Relaxed structures from a DFT study of atomic N adsorbed on Ru(0001) precovered with 1.3 PhEt per nm²

They can include metastable forms and reference structures, such as a clean host or a free molecule. Learned potentials proposed many of the starting structures, and made any amorphous part.

A slab (C16H20NRu100), relaxed in rev-vdW-DF2 with the first 50 atoms held:
137
Lattice="13.5531 0 0 -6.7765 11.7373 0 0 0 25" pbc="T T F"
Ru 0 1.565 6
Ru 2.711 1.565 6
Ru 5.421 1.565 6
Ru 8.132 1.565 6
Ru 10.842 1.565 6
Ru -1.355 3.912 6
Ru 1.355 3.912 6
Ru 4.066 3.912 6
Ru 6.777 3.912 6
Ru 9.487 3.912 6
Ru -2.711 6.26 6
Ru 0 6.26 6
Ru 2.711 6.26 6
Ru 5.421 6.26 6
Ru 8.132 6.26 6
Ru -4.066 8.607 6
Ru -1.355 8.607 6
Ru 1.355 8.607 6
Ru 4.066 8.607 6
Ru 6.776 8.607 6
Ru -5.421 10.955 6
Ru -2.711 10.955 6
Ru 0 10.955 6
Ru 2.711 10.955 6
Ru 5.421 10.955 6
Ru 1.355 0.782 8.138
Ru 4.066 0.782 8.138
Ru 6.777 0.782 8.138
Ru 9.487 0.782 8.138
Ru 12.198 0.782 8.138
Ru 0 3.13 8.138
Ru 2.711 3.13 8.138
Ru 5.421 3.13 8.138
Ru 8.132 3.13 8.138
Ru 10.843 3.13 8.138
Ru -1.355 5.477 8.138
Ru 1.355 5.477 8.138
Ru 4.066 5.477 8.138
Ru 6.777 5.477 8.138
Ru 9.487 5.477 8.138
Ru -2.711 7.825 8.138
Ru 0 7.825 8.138
Ru 2.711 7.825 8.138
Ru 5.421 7.825 8.138
Ru 8.132 7.825 8.138
Ru -4.066 10.172 8.138
Ru -1.355 10.172 8.138
Ru 1.355 10.172 8.138
Ru 4.066 10.172 8.138
Ru 6.777 10.172 8.138
Ru 2.712 1.563 10.247
Ru 9.487 3.916 10.246
Ru 1.359 8.605 10.228
Ru 0 1.565 10.262
Ru 5.42 1.569 10.263
Ru 8.14 1.56 10.27
Ru 10.84 1.556 10.275
Ru -1.362 3.917 10.29
Ru 1.351 3.905 10.269
Ru 4.068 3.905 10.277
Ru 6.779 3.915 10.29
Ru -2.712 6.255 10.276
Ru -0.001 6.27 10.299
Ru 2.711 6.269 10.28
Ru 5.421 6.258 10.282
Ru 8.135 6.256 10.284
Ru -4.067 8.605 10.275
Ru -1.346 8.609 10.296
Ru 4.061 8.599 10.287
Ru 6.778 8.604 10.277
Ru 2.707 10.948 10.295
Ru -5.415 10.954 10.271
Ru -2.721 10.967 10.272
Ru 0.002 10.951 10.282
Ru 5.429 10.958 10.264
Ru 6.795 0.744 12.324
Ru 9.498 0.725 12.348
Ru 12.196 0.747 12.323
Ru 5.42 3.134 12.331
Ru -0.005 3.152 12.331
Ru 1.349 5.434 12.32
Ru 4.079 5.499 12.333
Ru 5.426 7.818 12.346
Ru -2.7 7.865 12.337
Ru 8.115 7.869 12.334
Ru -4.069 10.13 12.346
Ru 6.741 10.146 12.329
Ru -1.393 10.188 12.324
Ru 4.135 10.208 12.331
Ru 1.328 0.759 12.364
Ru 4.123 0.779 12.44
Ru 8.112 3.109 12.359
Ru 10.862 3.11 12.364
Ru 2.707 3.155 12.379
Ru -1.307 5.497 12.356
Ru 6.735 5.497 12.358
Ru 9.495 5.535 12.444
Ru -0.067 7.785 12.408
Ru 2.784 7.781 12.414
Ru 1.36 10.239 12.402
N 1.358 8.602 13.405
C 2.609 0.061 14.404
C 8.215 4.723 14.393
C 1.436 0.9 14.504
C 4.082 2.028 14.488
C 1.615 2.332 14.491
C 9.5 2.598 14.48
C 2.925 2.912 14.525
C 8.229 3.275 14.491
C 10.73 3.341 14.508
C 10.667 4.793 14.468
C 3.953 0.593 14.581
C 9.419 5.51 14.593
H 6.813 0.61 14.679
H 7.267 5.22 14.671
H -2.538 7.909 14.67
H -4.304 10.736 14.672
H 9.526 1.543 14.782
H 5.036 2.474 14.799
H 0.768 2.962 14.793
H -1.967 5.327 14.75
H -1.723 10.494 14.8
H 0.518 0.481 14.924
H 7.372 2.776 14.943
H 11.616 2.874 14.945
H 3.055 3.911 14.949
H 8.502 7.419 14.941
C -1.842 11.457 15.347
C 9.281 6.783 15.412
C 6.304 0.317 15.624
C -3.005 7.593 15.629
H 0.182 11.312 16.103
H -2.24 7.034 16.189
H -3.229 8.514 16.188
H 6.245 1.201 16.278
H -2.315 11.188 16.312
H 8.873 6.492 16.401

A slab (C16H20NRu100), relaxed in rev-vdW-DF2 with the first 50 atoms held:
137
Lattice="13.5531 0 0 -6.7765 11.7373 0 0 0 25" pbc="T T F"
Ru 0 1.565 6
Ru 2.711 1.565 6
Ru 5.421 1.565 6
Ru 8.132 1.565 6
Ru 10.842 1.565 6
Ru -1.355 3.912 6
Ru 1.355 3.912 6
Ru 4.066 3.912 6
Ru 6.777 3.912 6
Ru 9.487 3.912 6
Ru -2.711 6.26 6
Ru 0 6.26 6
Ru 2.711 6.26 6
Ru 5.421 6.26 6
Ru 8.132 6.26 6
Ru -4.066 8.607 6
Ru -1.355 8.607 6
Ru 1.355 8.607 6
Ru 4.066 8.607 6
Ru 6.776 8.607 6
Ru -5.421 10.955 6
Ru -2.711 10.955 6
Ru 0 10.955 6
Ru 2.711 10.955 6
Ru 5.421 10.955 6
Ru 1.355 0.782 8.138
Ru 4.066 0.782 8.138
Ru 6.777 0.782 8.138
Ru 9.487 0.782 8.138
Ru 12.198 0.782 8.138
Ru 0 3.13 8.138
Ru 2.711 3.13 8.138
Ru 5.421 3.13 8.138
Ru 8.132 3.13 8.138
Ru 10.843 3.13 8.138
Ru -1.355 5.477 8.138
Ru 1.355 5.477 8.138
Ru 4.066 5.477 8.138
Ru 6.777 5.477 8.138
Ru 9.487 5.477 8.138
Ru -2.711 7.825 8.138
Ru 0 7.825 8.138
Ru 2.711 7.825 8.138
Ru 5.421 7.825 8.138
Ru 8.132 7.825 8.138
Ru -4.066 10.172 8.138
Ru -1.355 10.172 8.138
Ru 1.355 10.172 8.138
Ru 4.066 10.172 8.138
Ru 6.777 10.172 8.138
Ru 9.49 3.914 10.241
Ru 4.065 8.608 10.247
Ru -2.711 10.958 10.228
Ru -0.008 1.569 10.265
Ru 2.72 1.562 10.288
Ru 5.413 1.56 10.28
Ru 8.142 1.566 10.272
Ru 10.843 1.563 10.261
Ru -1.358 3.915 10.273
Ru 1.356 3.913 10.279
Ru 4.068 3.911 10.281
Ru 6.78 3.916 10.278
Ru -2.711 6.245 10.275
Ru 0.003 6.26 10.276
Ru 2.715 6.26 10.281
Ru 5.418 6.26 10.288
Ru 8.133 6.258 10.266
Ru -4.065 8.613 10.282
Ru -1.354 8.612 10.296
Ru 1.361 8.607 10.275
Ru 6.781 8.612 10.272
Ru -0.007 10.947 10.3
Ru 2.711 10.948 10.29
Ru -5.412 10.951 10.298
Ru 5.428 10.953 10.277
Ru 1.288 0.824 12.331
Ru 6.817 0.794 12.32
Ru 9.477 0.768 12.335
Ru 12.237 0.794 12.323
Ru 0.04 3.112 12.332
Ru 2.712 3.132 12.346
Ru 5.393 3.122 12.334
Ru 1.326 5.442 12.331
Ru 6.766 5.475 12.34
Ru -2.702 7.79 12.324
Ru -0.038 7.819 12.338
Ru 8.159 7.854 12.324
Ru 4.068 0.858 12.413
Ru 8.109 3.112 12.37
Ru 10.874 3.112 12.365
Ru 4.075 5.426 12.355
Ru -1.312 5.503 12.351
Ru 9.485 5.522 12.412
Ru 2.675 7.795 12.408
Ru 5.452 7.813 12.367
Ru -4.127 10.137 12.408
Ru -1.28 10.126 12.412
Ru 1.313 10.2 12.362
Ru 4.074 10.205 12.369
Ru 6.823 10.198 12.353
N -2.706 10.954 13.406
C 8.26 4.738 14.435
C 10.722 4.694 14.432
C 3.973 7.151 14.436
C 2.747 9.287 14.434
C 9.453 2.564 14.481
C 10.722 3.249 14.508
C 8.214 3.291 14.517
C 5.239 7.853 14.508
C 5.228 9.293 14.477
C 3.99 10.025 14.514
C 9.505 5.472 14.551
C 2.706 7.843 14.55
H -1.892 5.205 14.709
H 7.341 5.273 14.726
H 3.977 6.085 14.72
H 1.828 9.827 14.719
H 9.43 1.507 14.777
H 6.146 9.82 14.772
H 11.591 2.745 14.937
H 7.326 2.816 14.941
H 3.984 11.028 14.947
H 1.495 6.125 14.989
H 6.095 7.345 14.959
H -3.123 7.364 14.976
H 8.667 7.404 14.976
H 0.61 7.658 14.976
C 9.535 6.789 15.289
C 1.563 7.189 15.292
C 9.534 6.607 16.813
C 1.723 7.295 16.814
H -3.138 6.033 17.14
H 8.636 6.065 17.146
H 2.651 6.806 17.148
H 1.76 8.348 17.135
H 0.88 6.812 17.329
H -3.999 7.582 17.321

A slab (C16H20NRu100), relaxed in rev-vdW-DF2 with the first 50 atoms held:
137
Lattice="13.5531 0 0 -6.7765 11.7373 0 0 0 25" pbc="T T F"
Ru 0 1.565 6
Ru 2.711 1.565 6
Ru 5.421 1.565 6
Ru 8.132 1.565 6
Ru 10.842 1.565 6
Ru -1.355 3.912 6
Ru 1.355 3.912 6
Ru 4.066 3.912 6
Ru 6.777 3.912 6
Ru 9.487 3.912 6
Ru -2.711 6.26 6
Ru 0 6.26 6
Ru 2.711 6.26 6
Ru 5.421 6.26 6
Ru 8.132 6.26 6
Ru -4.066 8.607 6
Ru -1.355 8.607 6
Ru 1.355 8.607 6
Ru 4.066 8.607 6
Ru 6.776 8.607 6
Ru -5.421 10.955 6
Ru -2.711 10.955 6
Ru 0 10.955 6
Ru 2.711 10.955 6
Ru 5.421 10.955 6
Ru 1.355 0.782 8.138
Ru 4.066 0.782 8.138
Ru 6.777 0.782 8.138
Ru 9.487 0.782 8.138
Ru 12.198 0.782 8.138
Ru 0 3.13 8.138
Ru 2.711 3.13 8.138
Ru 5.421 3.13 8.138
Ru 8.132 3.13 8.138
Ru 10.843 3.13 8.138
Ru -1.355 5.477 8.138
Ru 1.355 5.477 8.138
Ru 4.066 5.477 8.138
Ru 6.777 5.477 8.138
Ru 9.487 5.477 8.138
Ru -2.711 7.825 8.138
Ru 0 7.825 8.138
Ru 2.711 7.825 8.138
Ru 5.421 7.825 8.138
Ru 8.132 7.825 8.138
Ru -4.066 10.172 8.138
Ru -1.355 10.172 8.138
Ru 1.355 10.172 8.138
Ru 4.066 10.172 8.138
Ru 6.777 10.172 8.138
Ru 10.841 1.571 10.246
Ru 2.713 6.258 10.247
Ru -2.712 10.955 10.228
Ru -0.013 1.57 10.277
Ru 2.72 1.563 10.302
Ru 5.413 1.562 10.294
Ru 8.143 1.573 10.272
Ru -1.359 3.91 10.266
Ru 1.362 3.914 10.29
Ru 4.064 3.918 10.276
Ru 6.775 3.914 10.277
Ru 9.493 3.906 10.274
Ru -2.714 6.25 10.268
Ru 0 6.268 10.275
Ru 5.42 6.261 10.282
Ru 8.142 6.26 10.281
Ru -4.068 8.616 10.287
Ru -1.355 8.618 10.295
Ru 1.349 8.609 10.27
Ru 4.068 8.597 10.29
Ru 6.779 8.605 10.281
Ru 5.416 10.948 10.269
Ru -5.416 10.951 10.28
Ru -0.006 10.951 10.277
Ru 2.713 10.951 10.262
Ru 1.318 0.816 12.32
Ru 6.806 0.799 12.319
Ru 0.012 3.12 12.33
Ru 5.455 3.093 12.338
Ru 8.09 3.139 12.349
Ru -1.377 5.515 12.325
Ru 6.824 5.465 12.332
Ru 9.486 5.513 12.332
Ru -2.713 7.761 12.326
Ru 8.138 7.83 12.344
Ru -0.041 7.856 12.347
Ru 6.802 10.148 12.335
Ru 1.324 10.184 12.324
Ru 4.079 10.156 12.332
Ru 9.46 0.76 12.366
Ru 12.215 0.76 12.371
Ru 4.069 0.865 12.413
Ru 2.711 3.083 12.365
Ru 10.865 3.181 12.444
Ru 1.329 5.47 12.358
Ru 4.129 5.458 12.449
Ru 2.706 7.85 12.364
Ru 5.461 7.851 12.351
Ru -4.129 10.137 12.411
Ru -1.284 10.136 12.411
N -2.708 10.957 13.406
C 9.498 2.265 14.399
C 2.803 4.739 14.396
C 10.911 0.227 14.478
C 9.598 0.824 14.502
C 12.094 1.04 14.516
C 11.942 2.488 14.488
C 1.551 5.467 14.491
C 4.075 6.835 14.463
C 1.589 6.904 14.481
C 2.843 7.607 14.504
C 10.654 3.129 14.589
C 4.082 5.396 14.597
H 8.521 2.705 14.668
H 2.766 3.67 14.675
H -1.437 5.59 14.677
H 6.958 5.586 14.653
H 4.994 7.372 14.742
H -0.729 3.068 14.792
H 0.685 7.449 14.785
H 4.228 10.912 14.779
H 8.763 0.263 14.928
H 13.008 0.626 14.948
H 0.694 4.965 14.94
H 9.637 5.003 14.859
H 2.875 8.607 14.946
H 5.283 3.654 14.951
C 10.42 4.407 15.378
C 5.122 4.65 15.414
C -1.919 5.282 15.632
C 6.456 5.348 15.617
H -2.212 6.213 16.138
H 7.147 4.703 16.179
H 6.354 6.297 16.167
H -1.166 4.774 16.254
H 9.979 4.121 16.353
H 4.673 4.449 16.407

A slab (C16H20NRu100), relaxed in rev-vdW-DF2 with the first 50 atoms held:
137
Lattice="13.5531 0 0 -6.7765 11.7373 0 0 0 25" pbc="T T F"
Ru 0 1.565 6
Ru 2.711 1.565 6
Ru 5.421 1.565 6
Ru 8.132 1.565 6
Ru 10.842 1.565 6
Ru -1.355 3.912 6
Ru 1.355 3.912 6
Ru 4.066 3.912 6
Ru 6.777 3.912 6
Ru 9.487 3.912 6
Ru -2.711 6.26 6
Ru 0 6.26 6
Ru 2.711 6.26 6
Ru 5.421 6.26 6
Ru 8.132 6.26 6
Ru -4.066 8.607 6
Ru -1.355 8.607 6
Ru 1.355 8.607 6
Ru 4.066 8.607 6
Ru 6.776 8.607 6
Ru -5.421 10.955 6
Ru -2.711 10.955 6
Ru 0 10.955 6
Ru 2.711 10.955 6
Ru 5.421 10.955 6
Ru 1.355 0.782 8.138
Ru 4.066 0.782 8.138
Ru 6.777 0.782 8.138
Ru 9.487 0.782 8.138
Ru 12.198 0.782 8.138
Ru 0 3.13 8.138
Ru 2.711 3.13 8.138
Ru 5.421 3.13 8.138
Ru 8.132 3.13 8.138
Ru 10.843 3.13 8.138
Ru -1.355 5.477 8.138
Ru 1.355 5.477 8.138
Ru 4.066 5.477 8.138
Ru 6.777 5.477 8.138
Ru 9.487 5.477 8.138
Ru -2.711 7.825 8.138
Ru 0 7.825 8.138
Ru 2.711 7.825 8.138
Ru 5.421 7.825 8.138
Ru 8.132 7.825 8.138
Ru -4.066 10.172 8.138
Ru -1.355 10.172 8.138
Ru 1.355 10.172 8.138
Ru 4.066 10.172 8.138
Ru 6.777 10.172 8.138
Ru 10.84 1.567 10.242
Ru 2.713 6.259 10.248
Ru -2.711 10.954 10.228
Ru -0.006 1.571 10.271
Ru 2.722 1.562 10.301
Ru 5.415 1.562 10.3
Ru 8.145 1.569 10.276
Ru -1.354 3.913 10.26
Ru 1.364 3.914 10.29
Ru 4.064 3.919 10.276
Ru 6.775 3.913 10.278
Ru 9.487 3.908 10.272
Ru -2.712 6.251 10.266
Ru -0.002 6.266 10.276
Ru 5.42 6.262 10.283
Ru 8.139 6.263 10.277
Ru -4.068 8.616 10.288
Ru -1.356 8.617 10.296
Ru 1.35 8.609 10.271
Ru 4.068 8.601 10.289
Ru 6.778 8.606 10.281
Ru -5.413 10.951 10.279
Ru -0.005 10.953 10.279
Ru 2.714 10.954 10.265
Ru 5.415 10.952 10.275
Ru 1.324 0.811 12.319
Ru 6.806 0.805 12.324
Ru 0.016 3.119 12.331
Ru 5.45 3.098 12.341
Ru 8.091 3.146 12.348
Ru -1.382 5.506 12.322
Ru 6.824 5.466 12.334
Ru 9.49 5.513 12.329
Ru -2.711 7.748 12.331
Ru 8.137 7.827 12.345
Ru 5.462 7.853 12.348
Ru 6.801 10.146 12.333
Ru 1.319 10.179 12.324
Ru 4.075 10.159 12.34
Ru 9.454 0.751 12.412
Ru 12.226 0.764 12.365
Ru 4.068 0.866 12.413
Ru 2.707 3.079 12.366
Ru 10.845 3.165 12.369
Ru 1.321 5.465 12.364
Ru 4.122 5.465 12.437
Ru -0.044 7.85 12.351
Ru 2.706 7.851 12.366
Ru -4.13 10.135 12.412
Ru -1.289 10.134 12.406
N -2.707 10.956 13.405
C 10.757 0.1 14.434
C 9.549 2.246 14.434
C 2.715 4.74 14.405
C 12.03 0.79 14.513
C 12.028 2.228 14.48
C 10.797 2.975 14.513
C 1.48 5.493 14.502
C 4.034 6.811 14.473
C 1.55 6.929 14.473
C 2.819 7.607 14.506
C 9.493 0.802 14.55
C 4.012 5.373 14.587
H 8.634 2.796 14.711
H 2.661 3.672 14.685
H 6.885 5.56 14.655
H 3.984 10.773 14.726
H -0.6 2.743 14.775
H 4.962 7.327 14.76
H 0.655 7.494 14.769
H 12.889 0.266 14.937
H 5.202 3.612 14.907
H 10.792 3.982 14.938
H 0.598 5.015 14.934
H 7.396 0.644 14.984
H 2.867 8.602 14.956
H 1.477 10.839 14.986
C 8.345 0.163 15.296
C 5.046 4.601 15.391
C 6.385 5.286 15.611
H 7.077 4.617 16.143
H 6.289 6.213 16.197
H 4.595 4.381 16.379
C 8.507 0.26 16.819
H 8.556 1.311 17.142
H 2.653 11.499 17.152
H 0.88 11.523 17.33
